Tetragonal Cs2K3NaO2Te from first principles

Cs2K3NaO2Te was modelled from K5LiO2Te (P4/mmm; itself a randomly generated crystal) by replacing 40% of the K by Cs in an ordered pattern, then replacing Li by Na.

How was it computed?
We optimised the atoms and lattice with plane-wave r2SCAN in VASP, keeping the symmetry. For comparison we relaxed it with PBEsol (VASP) and the machine-learned potential MACE-MPA-0.

Computing times, on virtual CPUs of a shared AMD EPYC server
Method | k-points | One run
r2SCAN (VASP) | 4×4×3 | not given
PBEsol (VASP) | 4×4×3 | not given
MS2 (GPAW) | 4×4×3 | 8.7 min on 4 CPUs
MACE-MPA-0 | n/a | under 1 s on 1 CPU
One run is the wall time to compute the 9-atom cell from scratch, at fixed geometry with those k-points, plus any analysis of its bands, orbitals and charges, which differs between methods.

Spin-orbit coupling is left out of the properties listed below, though the crystal holds Te.

What does the calculation predict?
Property | r2SCAN | PBEsol | MACE-MPA-0
Band gap (eV) | 0.40 | 0.21 | n/a
Formation energy (eV/atom) | −1.143 | −1.019 | −1.062
Volume per atom (Å³) | 35.72 | 34.75 | 36.08
Bulk modulus (GPa) | n/a | n/a | 17
Harmonic-mean electron mass (m_e) | 0.420 | n/a | n/a
Highest TO phonon at Γ (cm⁻¹) | n/a | 415 | 434

In r2SCAN the gap is direct; the valence edge is mainly O p.

What is known of its stability?
At 0 K, PBEsol finds it unstable, with imaginary vibration at the zone centre (down to 38i cm⁻¹).

Where are the atoms?
Tetragonal, P-4m2 (No. 115), with a = 5.686 Å, c = 9.944 Å
Na 1b (1/2, 1/2, 0)
O 2f (1/2, 1/2, 0.218)
Cs 2g (0, 1/2, 0.248)
K 2g (1/2, 0, 0.271), 1c (1/2, 1/2, 1/2)
Te 1d (0, 0, 1/2)

Cs has 2 O at 2.86 and 2 Te at 3.79 Å.